Relaxed point defects in Bi2TeO5 (Aem2)

Each is one defect in a periodic cell, named by the atoms that it adds and removes. Nearby atoms may have rearranged, and its site needn't be the most stable one. Unless it was free, the lattice is the bulk crystal's, which may come from another functional.

W in place of one Bi atom (Bi23O60Te12W, charge -1), loosely relaxed in r2SCAN+rVV10:
96
Lattice="-11.5418 0 0 0 8.2209 8.2457 0 8.2209 -8.2457" pbc="T T T"
O -0.034 8.217 -6.939
Te -4.427 9.633 -5.851
Bi -1.327 6.75 -5.766
Te -7.359 6.884 -5.795
Bi -10.298 9.501 -5.662
O -8.981 7.301 -4.961
O -3.078 9.019 -4.72
O -7.835 10.295 -4.694
O -5.227 10.953 -4.734
O -6.642 5.748 -4.475
O -0.12 10.891 -4.488
O -11.456 5.537 -4.406
O -0.129 8.236 -4.208
O -3.411 5.673 -4.02
O -2.441 11.98 -3.653
O -9.157 3.728 -3.614
Te -4.327 6.929 -2.964
Bi -10.396 6.971 -2.953
Te -7.419 9.373 -3.039
Bi -1.398 9.799 -3.024
Bi -7.227 4.086 -2.868
Bi -4.395 12.298 -2.898
Bi -1.349 4.144 -2.764
Bi -10.177 12.459 -2.773
O -9.232 9.4 -2.557
O -2.847 7.516 -1.994
O -6.72 10.657 -1.874
O -4.918 2.45 -1.65
O -0.093 5.557 -1.655
O -5.086 5.787 -1.671
O -11.521 11 -1.694
O -0.009 13.735 -1.671
O -0.011 2.779 -1.648
O -8.277 5.651 -1.602
O -0.082 8.266 -1.388
O -3.404 10.73 -1.359
O -6.632 14.294 -1.436
O -8.089 2.628 -1.228
O -3.448 13.68 -1.224
O -2.355 4.283 -0.792
O -9.245 12.358 -0.801
Te -7.418 6.973 -0.451
Bi -10.314 9.665 -0.304
Bi -10.304 15.024 -0.31
Te -4.247 15.117 -0.319
Te -7.204 1.299 -0.23
Bi -1.192 1.378 -0.19
Bi -1.291 6.844 -0.181
Te -4.232 9.495 -0.23
Bi -7.243 12.409 -0.233
Bi -10.204 4.156 -0.15
Bi -4.319 4.176 -0.054
Bi -1.332 12.346 -0.113
O -9.083 7.533 0.354
O -2.669 15.711 0.519
O -8.747 0.657 0.604
O -2.655 8.95 0.597
O -0.101 13.79 1.032
O -6.531 2.493 1.135
O -11.269 2.688 1.056
O -11.355 5.529 1.094
O -4.9 10.649 1.097
O -0.104 10.945 1.083
O -5.012 14.188 1.128
O -3.361 2.552 1.35
O -8.143 13.821 1.331
O -0.024 8.233 1.37
O -8.104 10.922 1.429
O -3.268 5.624 1.526
O -8.663 4.221 1.885
O -2.365 12.604 1.933
O -5.906 4.982 2.034
Te -7.297 9.557 2.426
Bi -10.293 6.91 2.526
Bi -1.301 9.604 2.537
Bi -1.313 4.107 2.648
Te -4.247 6.803 2.625
Bi -4.316 12.427 2.608
W -7.112 3.816 2.713
Bi -10.242 12.346 2.655
O -2.678 7.689 3.239
O -8.891 9.027 3.281
O -0.207 5.613 3.786
O -6.506 10.512 3.829
O -11.433 10.927 3.824
O -0.004 8.292 4.054
O -3.418 10.915 4.141
O -7.322 4.554 4.297
O -4.391 6.021 4.305
Bi -1.292 6.98 5.233
Te -4.21 9.602 5.222
Bi -10.181 9.799 5.195
Te -7.457 7.205 5.477
O -9.273 6.568 5.603
O -2.575 9.123 6.013
O -0.026 8.221 6.815

W in place of one Bi atom (Bi23O60Te12W, atomic moments summing to 0.6 μB), loosely relaxed in r2SCAN+rVV10:
96
Lattice="-11.5418 0 0 0 8.2209 8.2457 0 8.2209 -8.2457" pbc="T T T"
O -0.007 8.198 -6.946
Bi -1.328 6.735 -5.76
Te -7.352 6.884 -5.794
Te -4.43 9.677 -5.84
Bi -10.31 9.508 -5.657
O -8.951 7.336 -4.934
O -5.248 11.025 -4.761
O -3.103 9.069 -4.69
O -7.885 10.443 -4.595
O -6.637 5.728 -4.49
O -0.116 10.891 -4.475
O -11.46 5.531 -4.404
O -0.131 8.242 -4.213
O -3.392 5.695 -4.017
O -9.159 3.724 -3.625
O -2.417 12.05 -3.644
Te -4.326 6.947 -2.97
Bi -10.396 6.979 -2.95
Te -7.429 9.395 -3.021
Bi -1.396 9.783 -3.017
Bi -7.231 4.103 -2.889
Bi -4.354 12.326 -2.876
Bi -1.351 4.144 -2.792
Bi -10.196 12.398 -2.757
O -9.24 9.397 -2.535
O -2.858 7.55 -1.992
O -6.722 10.665 -1.841
O -0.023 2.776 -1.655
O -0.096 5.553 -1.66
O -5.088 5.803 -1.681
O 0.001 10.991 -1.678
O -11.516 13.735 -1.668
O -4.917 2.463 -1.62
O -8.286 5.657 -1.612
O -6.544 14.093 -1.563
O -0.102 8.263 -1.398
O -8.126 2.612 -1.253
O -3.38 10.748 -1.329
O -3.402 13.72 -1.247
O -2.362 4.352 -0.816
O -9.248 12.32 -0.781
Te -7.425 6.993 -0.482
Bi -10.33 9.643 -0.281
Bi -10.304 15.011 -0.272
Te -4.233 15.121 -0.315
Te -7.216 1.35 -0.217
Bi -1.185 1.362 -0.193
Bi -10.25 4.16 -0.193
Bi -1.317 6.83 -0.199
Te -4.244 9.511 -0.225
Bi -7.258 12.323 -0.177
Bi -4.31 4.201 -0.075
Bi -1.337 12.341 -0.107
O -9.088 7.541 0.329
O -2.674 15.726 0.538
O -8.721 0.639 0.61
O -2.703 8.926 0.64
O -0.094 13.789 1.034
O -6.571 2.524 1.149
O -11.277 2.687 1.056
O -11.378 5.526 1.083
O -4.916 10.674 1.097
O -0.13 10.938 1.097
O -5.013 14.169 1.105
O -3.358 2.568 1.339
O -8.159 13.845 1.321
O -0.028 8.234 1.366
O -8.153 10.875 1.458
O -3.28 5.595 1.569
O -8.667 4.233 1.867
O -2.358 12.634 1.94
O -5.979 5.04 2.011
Bi -10.3 6.898 2.51
Te -7.279 9.546 2.451
Bi -1.298 9.59 2.547
Bi -1.299 4.112 2.641
Te -4.222 6.839 2.62
Bi -4.311 12.436 2.619
W -7.132 3.86 2.698
Bi -10.243 12.335 2.657
O -2.641 7.632 3.279
O -8.831 8.957 3.331
O -0.169 5.597 3.79
O -6.495 10.539 3.829
O -11.425 10.905 3.822
O -11.522 8.271 4.051
O -3.408 10.931 4.167
O -7.371 4.733 4.287
O -4.564 6.069 4.291
Te -7.311 6.794 5.225
Bi -1.257 6.951 5.246
Te -4.206 9.618 5.246
Bi -10.179 9.774 5.19
O -9.147 6.532 5.553
O -2.581 9.116 6.036
O -0.004 8.214 6.814

W in place of one Bi atom (Bi23O60Te12W, charge +4, atomic moments summing to 0.9 μB), loosely relaxed in r2SCAN+rVV10:
96
Lattice="-11.5418 0 0 0 8.2209 8.2457 0 8.2209 -8.2457" pbc="T T T"
O -2.882 7.543 -7.516
O -11.244 8.546 -6.536
W -10.263 10.019 -5.939
Te -4.315 9.571 -5.769
Te -7.492 6.772 -5.707
Bi -1.301 7.011 -5.643
O -9.184 6.489 -4.988
O -2.845 8.966 -4.752
O -6.561 5.506 -4.691
O -11.534 10.79 -4.737
O -9.282 9.434 -4.593
O -5.083 10.722 -4.494
O -11.531 5.586 -4.325
O -3.162 5.889 -4.214
O -0.452 8.119 -3.915
O -2.276 11.831 -3.682
O -9.158 3.78 -3.591
Te -4.201 6.985 -3.067
Bi -10.335 12.412 -3.057
Bi -7.193 4.079 -2.905
Bi -1.287 4.192 -2.907
Bi -10.41 7.029 -2.949
Bi -1.446 9.767 -2.933
Bi -4.238 12.217 -2.921
Te -7.523 10.247 -2.647
O -2.832 7.782 -2.052
O -8.127 8.675 -1.887
O -4.73 5.675 -1.839
O -11.474 10.999 -1.795
O -6.43 13.823 -1.824
O -11.535 2.855 -1.682
O -11.086 13.834 -1.653
O -4.966 2.356 -1.602
O -0.107 5.633 -1.634
O -8.186 5.732 -1.582
O -5.963 10.617 -1.64
O -8.523 11.473 -1.549
O -3.223 13.913 -1.413
O -8.171 2.673 -1.268
O -0.137 8.415 -1.34
O -3.171 10.688 -1.309
O -2.309 3.795 -0.826
Te -4.234 15.086 -0.355
Bi -1.375 1.667 -0.326
Te -7.445 6.906 -0.319
Te -7.368 1.415 -0.155
Bi -4.269 4.054 -0.184
Bi -10.321 4.303 -0.242
Te -4.221 9.52 -0.243
Bi -10.35 9.652 -0.178
Bi -10.24 15.28 -0.162
Bi -1.309 7.002 -0.116
Bi -6.824 12.366 -0.02
Bi -1.268 12.487 -0.044
O -9.078 7.395 0.442
O -8.956 1.046 0.82
O -2.763 8.917 0.789
O -4.958 13.807 0.847
O -11.448 2.848 0.96
O -6.976 5.591 1.035
O -4.94 10.789 1.001
O -0.095 10.973 1.013
O -7.973 14.029 0.987
O -6.471 2.537 1.069
O -11.48 5.609 1.133
O -0.112 13.983 1.063
O -3.362 2.584 1.433
O -3.2 5.673 1.433
O -0.024 8.329 1.351
O -8.048 11.073 1.52
O -2.269 12.17 1.929
O -9.239 3.479 2.039
Bi -7.216 4.098 2.55
Bi -1.329 4.167 2.525
Te -4.215 6.83 2.522
Te -7.309 9.624 2.457
Bi -1.323 9.831 2.519
Bi -10.339 6.993 2.577
Bi -4.23 12.356 2.625
Bi -10.168 12.54 2.761
O -8.921 9.065 3.236
O -2.848 7.48 3.601
O -4.974 5.522 3.652
O -11.474 11.034 3.847
O -0.174 5.495 3.864
O -6.493 10.517 3.893
O -11.513 8.285 4.093
O -8.289 5.599 4.219
O -3.38 10.882 4.212
Te -7.257 6.811 5.237
Te -4.206 9.55 5.246
Bi -10.162 9.83 5.191
Bi -1.17 7.028 5.39
O -2.587 9.052 6.075
O -8.592 7.552 6.307
O -0.015 8.326 6.936

W in place of one Bi atom (Bi23O60Te12W, charge +3), loosely relaxed in HSE06:
96
Lattice="-11.5418 0 0 0 8.2209 8.2457 0 8.2209 -8.2457" pbc="T T T"
O -0.093 8.379 -6.848
Te -7.389 6.86 -5.765
Te -4.329 9.522 -5.717
Bi -10.281 9.625 -5.713
Bi -1.234 6.909 -5.649
O -8.921 7.518 -4.915
O -2.961 8.853 -4.65
O -5.146 10.741 -4.532
O -0.167 10.925 -4.546
O -6.758 5.72 -4.43
O -11.37 5.619 -4.324
O -3.267 5.599 -4.184
O -11.483 8.339 -4.156
O -8.246 10.803 -4.161
O -2.43 12.107 -3.671
Te -7.331 9.582 -3.079
Bi -7.183 3.891 -2.998
Te -4.097 6.787 -3.006
Bi -1.305 9.758 -3.019
Bi -10.286 7.022 -2.908
Bi -4.36 12.301 -2.919
Bi -10.219 12.424 -2.801
Bi -1.104 4.211 -2.7
O -8.836 8.977 -2.153
O -2.532 7.308 -2.15
O -5.01 2.453 -1.755
O -6.573 10.664 -1.754
O -6.622 13.893 -1.76
O -4.749 5.583 -1.74
O -11.446 10.984 -1.74
O -11.355 13.897 -1.706
O -10.949 3.231 -1.557
O -8.065 2.368 -1.509
O -0.005 5.583 -1.409
O -0.01 8.331 -1.42
O -3.434 10.818 -1.36
O -3.326 13.867 -1.339
O -8.924 5.341 -0.951
O -2.242 3.7 -0.87
O -9.178 12.099 -0.902
Te -7.228 1.245 -0.281
Te -7.614 6.583 -0.34
Te -4.272 9.546 -0.29
Bi -10.224 9.795 -0.296
Te -4.196 15.11 -0.263
Bi -10.324 15.23 -0.255
Bi -4.193 4.011 -0.215
Bi -1.256 7.078 -0.174
Bi -7.251 12.31 -0.175
Bi -1.453 1.339 -0.133
W -10.454 4.249 0.019
Bi -1.324 12.41 -0.047
O -2.714 8.967 0.563
O -2.689 15.822 0.614
O -8.731 0.687 0.651
O -8.629 7.634 0.768
O -11.387 2.906 0.905
O -6.633 5.621 0.917
O -6.478 2.427 0.974
O -11.223 5.53 1.032
O -5.025 10.593 1.056
O -0.068 10.983 1.061
O -0.208 13.887 1.083
O -4.831 14.007 1.097
O -9.074 3.892 1.169
O -8.232 13.862 1.347
O -3.303 5.653 1.373
O -11.532 8.292 1.356
O -3.283 2.452 1.501
O -8.192 10.827 1.462
O -2.351 12.064 1.858
Te -4.312 6.81 2.435
Bi -7.2 4.041 2.46
Te -7.296 9.546 2.457
Bi -1.298 9.792 2.498
Bi -4.26 12.284 2.608
Bi -1.409 4.18 2.714
Bi -10.321 7.086 2.678
Bi -10.249 12.387 2.68
O -8.775 8.949 3.44
O -2.968 7.462 3.532
O -5.125 5.557 3.58
O -0.234 5.66 3.753
O -6.478 10.612 3.805
O -11.47 10.974 3.864
O -8.221 5.6 4.055
O -11.506 8.309 4.099
O -3.321 10.772 4.16
O -9.07 11.849 4.464
Te -7.342 6.806 5.181
Te -4.219 9.538 5.221
Bi -10.071 9.817 5.242
Bi -1.224 6.991 5.283
O -8.827 7.421 6.114
O -2.75 8.972 6.225
O -0.047 8.403 6.872

W in place of one Bi atom (Bi23O60Te12W, charge +2, atomic moments summing to 0.7 μB), loosely relaxed in HSE06:
96
Lattice="-11.5418 0 0 0 8.2209 8.2457 0 8.2209 -8.2457" pbc="T T T"
O -8.463 8.636 -7.447
O -0.002 8.169 -6.897
Bi -1.306 6.682 -5.777
Te -4.264 9.571 -5.78
Te -7.292 6.88 -5.745
Bi -10.312 9.401 -5.611
O -8.792 7.477 -4.791
O -2.846 8.886 -4.795
O -5.012 10.72 -4.506
O -0.19 10.783 -4.527
O -11.488 5.484 -4.401
O -6.499 5.793 -4.395
O -11.474 8.167 -4.163
O -8.238 10.799 -4.216
O -3.349 5.64 -4.097
O -9.109 4.591 -3.751
O -2.397 12.451 -3.668
Te -7.336 9.633 -3.067
Bi -10.107 6.666 -3.022
Te -4.193 6.897 -3.016
Bi -1.212 9.463 -2.975
Bi -7.246 4.341 -2.9
Bi -4.333 12.33 -2.933
Bi -1.203 4.032 -2.758
Bi -10.197 12.253 -2.808
O -2.662 7.431 -2.103
O -8.821 9.041 -2.119
O -6.63 10.793 -1.78
O -11.404 13.714 -1.769
O -6.549 14.008 -1.762
O -4.837 2.541 -1.677
O -4.974 5.796 -1.712
O -11.344 10.793 -1.722
O -8.033 6.034 -1.598
O -0.046 2.7 -1.465
O -11.239 5.156 -1.51
O -0.02 8.089 -1.38
O -3.282 10.781 -1.296
O -3.382 13.804 -1.332
O -9.064 3.423 -1.009
O -2.298 4.413 -0.873
O -9.163 12.578 -0.901
Te -7.227 1.268 -0.282
Te -7.226 7.049 -0.269
Bi -10.206 14.87 -0.305
Te -4.238 15.099 -0.308
Bi -1.245 1.173 -0.18
Bi -4.232 4.183 -0.173
Bi -1.318 6.782 -0.179
Bi -10.319 9.473 -0.243
Te -4.188 9.542 -0.245
Bi -7.231 12.368 -0.174
W -10.491 3.957 -0.12
Bi -1.339 12.258 -0.053
O -8.762 7.55 0.639
O -2.699 15.7 0.568
O -2.732 8.82 0.675
O -6.537 2.492 0.948
O -11.224 2.648 0.945
O -11.344 5.426 0.917
O -6.558 5.767 0.925
O -0.074 13.701 1.036
O -4.885 10.651 1.084
O -0.215 10.779 1.068
O -5.009 14.075 1.05
O -3.314 2.57 1.416
O -9.246 4.329 1.397
O -0.08 8.06 1.385
O -8.189 10.833 1.366
O -3.286 5.7 1.497
O -8.171 13.823 1.482
O -2.368 12.577 1.846
Bi -7.365 4.137 2.351
Bi -10.262 6.688 2.429
Te -4.271 6.901 2.524
Te -7.33 9.647 2.526
Bi -1.227 9.497 2.579
Bi -4.287 12.38 2.599
Bi -1.397 4.042 2.706
Bi -10.257 12.291 2.691
O -8.848 9.034 3.411
O -2.866 7.583 3.53
O -0.165 5.525 3.696
O -5.044 5.737 3.779
O -6.659 10.808 3.822
O -11.361 10.839 3.917
O -8.215 5.6 4.077
O -11.478 8.15 4.116
O -3.303 10.868 4.126
Te -7.305 6.841 5.136
Bi -1.255 6.741 5.226
Bi -10.251 9.451 5.307
Te -4.138 9.637 5.252
O -8.795 7.47 6.077
O -2.586 9.087 6.11
O -11.533 8.141 6.835

W in place of one Bi atom (Bi23O60Te12W, charge +1), loosely relaxed in HSE06:
96
Lattice="-11.5418 0 0 0 8.2209 8.2457 0 8.2209 -8.2457" pbc="T T T"
O -8.368 8.441 -7.215
O -0.004 8.149 -6.893
Bi -1.331 6.679 -5.785
Te -7.324 6.973 -5.808
Te -4.299 9.594 -5.793
Bi -10.285 9.376 -5.623
O -8.818 7.478 -4.769
O -2.84 8.927 -4.834
O -4.996 10.727 -4.473
O -0.184 10.784 -4.522
O -11.51 5.476 -4.409
O -6.53 5.811 -4.431
O -11.48 8.163 -4.166
O -8.225 10.792 -4.217
O -3.366 5.649 -4.111
O -9.126 4.593 -3.752
O -2.389 12.432 -3.671
Te -7.334 9.631 -3.055
Bi -10.116 6.661 -3.031
Te -4.208 6.914 -3.035
Bi -1.218 9.468 -2.997
Bi -7.228 4.38 -2.941
Bi -4.326 12.325 -2.931
Bi -1.232 4.023 -2.756
Bi -10.187 12.252 -2.806
O -2.673 7.431 -2.112
O -8.838 9.068 -2.12
O -6.629 10.794 -1.773
O -11.401 13.719 -1.775
O -4.812 2.569 -1.694
O -4.985 5.815 -1.729
O -8.001 6.108 -1.661
O -11.35 10.795 -1.724
O -6.566 13.988 -1.743
O -0.055 2.716 -1.468
O -11.333 5.204 -1.509
O -0.034 8.1 -1.375
O -3.289 10.765 -1.311
O -3.313 13.763 -1.33
O -9.106 3.577 -1.068
O -2.324 4.425 -0.874
O -9.173 12.575 -0.888
Te -4.227 15.087 -0.372
Te -7.215 7.06 -0.275
Bi -10.204 14.863 -0.283
Bi -1.24 1.181 -0.167
Bi -4.255 4.176 -0.168
Bi -1.315 6.757 -0.202
Bi -10.334 9.476 -0.242
Te -4.195 9.542 -0.243
Bi -7.237 12.391 -0.153
Te -7.099 1.107 -0.138
W -10.515 3.973 -0.128
Bi -1.36 12.259 -0.07
O -8.764 7.531 0.629
O -2.721 15.718 0.553
O -2.75 8.834 0.697
O -11.196 2.603 0.922
O -11.344 5.434 0.921
O -6.56 5.73 0.868
O -0.105 13.7 1.024
O -5.003 14.049 0.971
O -6.468 2.425 1.131
O -4.907 10.666 1.064
O -0.232 10.772 1.068
O -3.347 2.594 1.398
O -9.262 4.291 1.412
O -0.06 8.063 1.393
O -8.213 10.825 1.393
O -3.296 5.686 1.506
O -8.168 13.849 1.459
O -2.393 12.597 1.827
Bi -7.365 4.085 2.321
Bi -10.245 6.681 2.439
Te -4.264 6.895 2.534
Te -7.316 9.644 2.525
Bi -1.201 9.491 2.59
Bi -4.323 12.41 2.565
Bi -1.394 4.024 2.709
Bi -10.253 12.296 2.694
O -2.851 7.579 3.525
O -8.789 8.989 3.458
O -0.174 5.526 3.689
O -5.034 5.752 3.8
O -6.627 10.81 3.799
O -11.328 10.823 3.91
O -8.239 5.616 4.112
O -11.432 8.137 4.128
O -3.343 10.878 4.073
Te -7.33 6.842 5.172
Bi -1.235 6.751 5.227
Te -4.129 9.654 5.242
Bi -10.214 9.447 5.337
O -8.829 7.452 6.113
O -2.533 9.167 6.062
O -11.523 8.156 6.849

V in place of one Te atom (Bi24O60Te11V, charge +1), loosely relaxed in r2SCAN+rVV10:
96
Lattice="-11.5418 0 0 0 8.2209 8.2457 0 8.2209 -8.2457" pbc="T T T"
O -3.063 7.729 -7.449
O -0.092 8.222 -6.87
Te -4.338 9.384 -5.785
Bi -1.366 6.76 -5.713
Te -7.434 6.887 -5.722
Bi -10.384 9.518 -5.674
O -9.174 7.156 -5.086
O -2.949 8.809 -4.719
O -6.641 5.683 -4.52
O -0.288 10.798 -4.49
O -11.531 5.48 -4.436
O -5.215 10.443 -4.313
O -0.081 8.138 -4.115
O -8.044 10.841 -4.13
O -3.356 5.6 -4.014
O -9.236 4.37 -3.561
O -2.345 12.578 -3.577
O -7.022 8.369 -3.354
V -6.747 10.014 -3.349
Bi -10.305 6.642 -3.048
Te -4.285 6.868 -2.98
Bi -7.253 4.158 -2.888
Bi -1.284 9.534 -2.915
Bi -1.395 4.053 -2.818
Bi -10.174 12.318 -2.805
Bi -4.255 12.51 -2.806
O -2.803 7.482 -2.023
O -6.492 10.606 -1.763
O -11.401 10.865 -1.753
O -5.053 2.365 -1.68
O -0.128 2.654 -1.72
O -0.234 5.545 -1.718
O -5.002 5.703 -1.669
O -11.347 13.767 -1.708
O -6.536 13.96 -1.705
O -8.246 2.594 -1.366
O -0.03 8.262 -1.367
O -8.126 5.607 -1.271
O -3.38 10.905 -1.332
O -3.374 13.935 -1.24
O -9.148 12.203 -0.874
O -2.4 3.859 -0.831
Te -7.382 1.353 -0.258
Te -7.236 6.948 -0.316
Te -4.212 9.593 -0.27
Te -4.411 15.183 -0.263
Bi -1.3 1.465 -0.249
Bi -1.271 6.895 -0.199
Bi -10.338 9.66 -0.166
Bi -10.31 15.105 -0.165
Bi -10.233 4.125 -0.105
Bi -4.353 4.051 -0.139
Bi -7.225 12.329 -0.116
Bi -1.351 12.347 -0.08
O -8.915 0.791 0.645
O -8.764 7.572 0.563
O -2.653 9.045 0.595
O -6.663 2.517 1.037
O -11.419 5.58 1.014
O -0.128 10.909 1.039
O -0.186 13.8 1.034
O -5.129 14.054 1.045
O -11.379 2.69 1.06
O -6.489 5.928 1.091
O -4.948 10.689 1.072
O -11.464 8.269 1.343
O -8.121 13.869 1.267
O -3.411 5.591 1.36
O -8.249 10.816 1.521
O -3.484 2.585 1.631
O -9.167 4.442 1.846
O -2.404 12.544 1.859
Te -4.19 6.913 2.434
Bi -7.232 4.248 2.537
Bi -10.175 6.726 2.473
Te -7.278 9.539 2.504
Bi -1.193 9.537 2.592
Bi -4.34 12.366 2.607
Bi -1.339 4.121 2.669
Bi -10.194 12.361 2.677
O -2.583 7.404 3.261
O -8.69 8.815 3.483
O -0.06 5.507 3.772
O -4.957 5.874 3.809
O -6.564 10.66 3.836
O -11.293 10.84 3.761
O -11.534 8.19 4.103
O -3.418 10.842 4.15
O -8.171 5.669 4.182
Bi -1.246 6.753 5.233
Te -4.274 9.545 5.205
Te -7.289 6.923 5.261
Bi -10.278 9.527 5.316
O -2.736 8.963 6.095
O -8.79 7.484 6.211
O -0.022 8.232 6.872

V in place of one Te atom (Bi24O60Te11V, charge -1), loosely relaxed in r2SCAN+rVV10:
96
Lattice="-11.5418 0 0 0 8.2209 8.2457 0 8.2209 -8.2457" pbc="T T T"
O -8.671 8.9 -7.552
O -0.029 8.152 -6.872
Te -4.194 9.606 -5.832
Bi -1.303 6.726 -5.745
Te -7.366 6.987 -5.698
Bi -10.289 9.464 -5.679
O -9.073 7.296 -5.02
O -2.643 9.058 -4.955
O -4.785 10.898 -4.623
O -7.907 10.471 -4.516
O -11.468 5.46 -4.425
O -0.109 10.833 -4.412
O -6.622 5.935 -4.317
O -3.468 5.644 -4.059
O -0.011 8.139 -4.115
O -9.189 4.278 -3.587
O -2.347 12.574 -3.57
Bi -10.24 6.718 -2.987
Te -4.32 6.963 -3.038
Bi -1.339 4.065 -2.86
Bi -7.238 4.16 -2.899
Bi -1.217 9.52 -2.924
Bi -4.311 12.379 -2.914
V -7.825 10.077 -2.822
Bi -10.029 12.161 -2.747
O -8.746 8.763 -2.244
O -2.77 7.511 -2.139
O -4.956 2.535 -1.754
O -0.188 2.636 -1.712
O -0.145 5.495 -1.727
O -5.086 5.91 -1.682
O -6.656 10.772 -1.749
O -11.371 10.846 -1.629
O -11.469 13.708 -1.639
O -6.459 14.154 -1.633
O -0.041 8.151 -1.383
O -3.362 10.805 -1.381
O -8.199 2.572 -1.349
O -8.128 5.598 -1.307
O -3.406 13.841 -1.299
O -2.41 4.443 -0.902
O -9.142 12.719 -0.791
Te -7.248 1.33 -0.315
Bi -1.362 6.648 -0.281
Te -7.271 6.939 -0.311
Te -4.279 9.573 -0.302
Bi -10.203 14.888 -0.264
Te -4.242 15.161 -0.272
Bi -1.195 1.273 -0.18
Bi -4.336 4.168 -0.155
Bi -10.336 9.452 -0.156
Bi -10.188 4.062 -0.08
Bi -1.288 12.285 -0.11
Bi -7.167 12.425 -0.114
O -8.827 7.449 0.603
O -2.684 15.686 0.619
O -2.819 8.924 0.653
O -6.475 2.499 0.939
O -11.309 2.585 1.032
O -11.441 5.474 1.024
O -6.478 5.882 1.035
O -4.995 10.734 0.999
O -0.151 10.816 1.062
O -0.08 13.682 1.085
O -5.019 14.114 1.09
O -3.35 2.526 1.176
O -8.168 10.842 1.334
O -11.514 8.156 1.376
O -3.387 5.596 1.495
O -8.03 13.844 1.456
O -9.127 4.297 1.852
O -2.379 12.528 1.882
Te -7.316 9.575 2.428
Bi -7.171 4.068 2.545
Bi -10.249 6.701 2.487
Te -4.263 6.928 2.485
Bi -1.231 9.499 2.577
Bi -4.313 12.381 2.581
Bi -1.319 4.039 2.725
Bi -10.217 12.294 2.683
O -8.84 8.979 3.315
O -2.756 7.519 3.413
O -0.181 5.56 3.715
O -6.603 10.697 3.756
O -11.396 10.848 3.8
O -5.027 5.877 3.856
O -0.004 8.173 4.111
O -3.37 10.796 4.091
O -8.067 5.448 4.279
Te -7.278 6.875 5.201
Te -4.251 9.571 5.208
Bi -1.286 6.697 5.267
Bi -10.312 9.52 5.312
O -8.833 7.439 6.076
O -2.759 8.972 6.141
O -11.484 8.186 6.845

V in place of one Te atom (Bi24O60Te11V, atomic moments summing to 0.7 μB), loosely relaxed in r2SCAN+rVV10:
96
Lattice="-11.5418 0 0 0 8.2209 8.2457 0 8.2209 -8.2457" pbc="T T T"
O -0.012 8.16 -6.875
Bi -1.314 6.734 -5.752
Te -4.239 9.572 -5.788
Te -7.328 6.956 -5.741
Bi -10.301 9.482 -5.671
O -8.974 7.365 -4.967
O -2.715 8.964 -4.904
O -11.449 5.479 -4.451
O -4.931 10.702 -4.459
O -6.57 5.883 -4.387
O -0.17 10.829 -4.443
O -8.062 10.709 -4.313
O -3.435 5.629 -4.055
O -0.005 8.146 -4.127
O -9.177 4.345 -3.61
O -2.367 12.567 -3.622
Bi -10.243 6.698 -3.011
Te -4.306 6.938 -3.034
Bi -7.23 4.157 -2.897
Bi -1.23 9.508 -2.933
V -7.475 9.864 -2.918
Bi -4.313 12.365 -2.91
Bi -1.348 4.057 -2.837
Bi -10.201 12.285 -2.821
O -8.691 8.933 -2.193
O -2.774 7.496 -2.116
O -6.543 10.74 -1.766
O -4.961 2.483 -1.725
O -0.185 2.614 -1.709
O -0.134 5.493 -1.73
O -5.08 5.867 -1.691
O -11.35 10.831 -1.706
O -11.403 13.708 -1.728
O -6.473 14.099 -1.666
O -8.208 2.588 -1.363
O -0.041 8.164 -1.382
O -8.126 5.607 -1.305
O -3.347 10.824 -1.343
O -3.396 13.836 -1.299
O -2.4 4.381 -0.89
O -9.121 12.59 -0.884
Te -7.29 1.348 -0.293
Bi -1.343 6.693 -0.274
Te -7.264 6.939 -0.306
Te -4.253 9.563 -0.285
Bi -10.211 14.921 -0.255
Te -4.254 15.152 -0.28
Bi -1.209 1.277 -0.181
Bi -4.335 4.158 -0.151
Bi -10.34 9.487 -0.174
Bi -10.204 4.073 -0.09
Bi -1.342 12.285 -0.077
Bi -7.188 12.407 -0.131
O -8.815 7.475 0.6
O -2.711 15.703 0.623
O -8.753 0.701 0.665
O -2.78 8.917 0.655
O -6.561 2.507 0.995
O -11.331 2.61 1.047
O -11.443 5.493 1.029
O -4.974 10.704 1.03
O -0.184 10.818 1.036
O -0.113 13.713 1.033
O -6.474 5.896 1.052
O -5.039 14.102 1.075
O -3.372 2.605 1.353
O -3.415 5.611 1.437
O -11.51 8.167 1.363
O -8.175 10.836 1.373
O -8.084 13.852 1.417
O -9.133 4.386 1.836
O -2.391 12.536 1.869
Bi -10.208 6.701 2.47
Te -4.249 6.928 2.475
Te -7.304 9.568 2.45
Bi -7.199 4.15 2.565
Bi -1.224 9.489 2.57
Bi -4.33 12.374 2.591
Bi -1.314 4.055 2.67
Bi -10.208 12.291 2.676
O -2.679 7.441 3.354
O -8.809 8.946 3.357
O -0.08 5.473 3.786
O -5.017 5.864 3.833
O -6.593 10.693 3.779
O -11.357 10.83 3.787
O -0.011 8.152 4.11
O -3.38 10.82 4.107
O -8.12 5.567 4.22
Bi -1.304 6.7 5.231
Te -7.274 6.908 5.219
Te -4.246 9.567 5.207
Bi -10.313 9.495 5.309
O -8.815 7.466 6.117
O -2.732 8.963 6.107
O -11.515 8.153 6.868
